Relaxed point defects in NbGe2 (Cccm)

Each is one defect in a periodic cell, named by the atoms that it adds and removes. Nearby atoms may have rearranged, and its site needn't be the most stable one. Unless it was free, the lattice is the bulk crystal's, which may come from another functional.

One Nb vacancy (Ge32Nb15), relaxed in r2SCAN:
47
Lattice="4.9505 8.4891 0 4.9505 -8.4891 0 -4.9505 0 -9.2626" pbc="T T T"
Ge -1.269 -4.95 -9.257
Ge 1.258 -3.534 -9.253
Ge -1.258 3.534 -9.253
Ge 1.269 4.95 -9.257
Nb -1.255 -2.113 -9.25
Ge -3.78 -0.678 -9.195
Ge 3.78 0.678 -9.195
Nb 1.255 2.113 -9.25
Ge 2.472 -1.354 -6.954
Ge -2.472 1.354 -6.954
Nb 2.475 4.245 -6.953
Ge 0 -5.593 -6.947
Nb 2.475 -4.245 -6.941
Ge 0 -2.887 -6.947
Ge -2.472 -1.354 -6.94
Nb 0 0 -6.947
Ge 2.472 1.354 -6.94
Ge 0 2.887 -6.947
Ge 0 5.593 -6.947
Ge 3.78 -0.678 -4.699
Ge 6.121 0.678 -4.699
Nb 3.695 -6.376 -4.644
Ge 1.269 -4.95 -4.637
Ge 3.681 -3.539 -4.637
Nb 1.255 -2.113 -4.644
Ge -1.191 -0.708 -4.615
Ge 1.191 0.708 -4.615
Nb 3.675 2.141 -4.625
Ge 1.258 3.534 -4.641
Ge 3.692 4.955 -4.641
Nb 1.276 6.348 -4.625
Ge 4.937 -5.613 -2.31
Nb 2.475 -4.245 -2.316
Ge 4.937 -2.876 -2.321
Ge 7.426 -1.365 -2.316
Ge 2.475 -1.328 -2.316
Nb 0 0 -2.286
Nb 4.95 0 -2.345
Ge 7.426 1.328 -2.316
Ge 2.475 1.365 -2.316
Ge 4.964 2.876 -2.321
Nb 2.475 4.245 -2.316
Ge 4.964 5.613 -2.31
Nb 8.625 -2.141 -0.007
Ge 6.141 -0.708 -0.016
Ge 3.76 0.708 -0.016
Nb 1.276 2.141 -0.007

One Ge vacancy (Ge31Nb16), relaxed in r2SCAN:
47
Lattice="4.9505 8.4891 0 4.9505 -8.4891 0 -4.9505 0 -9.2626" pbc="T T T"
Nb -1.267 -2.09 -9.259
Ge 1.243 4.959 -9.258
Ge -1.246 -4.941 -9.204
Ge 1.211 -3.56 -9.214
Nb 3.67 -2.09 -9.238
Ge -3.77 -0.68 -9.246
Ge 1.166 -0.668 -9.24
Ge -1.281 0.738 -9.22
Ge 3.746 0.758 -9.227
Nb 1.201 2.136 -9.228
Ge -1.295 3.568 -9.246
Ge 2.639 1.532 -6.951
Nb 2.486 -4.182 -6.931
Ge -0.04 -3.029 -6.934
Ge -2.477 -1.298 -6.932
Ge 2.396 -1.296 -6.935
Nb 4.911 -0.063 -6.934
Nb -0.041 0.033 -6.933
Ge -2.718 1.532 -6.917
Ge -0.041 2.867 -6.934
Nb 2.384 4.307 -6.937
Ge -0.041 5.609 -6.933
Ge 1.165 -4.941 -4.664
Ge 3.658 4.929 -4.653
Nb 3.668 -6.352 -4.64
Ge 3.626 -3.529 -4.609
Nb 1.186 -2.09 -4.608
Nb 6.15 -2.09 -4.629
Ge -1.247 -0.668 -4.626
Ge 3.69 -0.681 -4.622
Ge 1.201 0.738 -4.648
Ge 6.075 0.759 -4.64
Ge 1.214 3.568 -4.622
Nb 3.658 2.143 -4.51
Ge 4.883 -5.58 -2.322
Nb 2.434 -4.229 -2.303
Ge 4.921 -2.871 -2.295
Ge 2.435 -1.349 -2.303
Ge 7.386 -1.334 -2.302
Nb -0.04 0.028 -2.314
Nb 4.91 0.027 -2.291
Ge 2.435 1.395 -2.303
Ge 7.385 1.385 -2.302
Ge 4.937 2.907 -2.284
Nb 2.435 4.242 -2.303
Ge 4.898 5.618 -2.309
Nb 1.211 2.144 -0.095
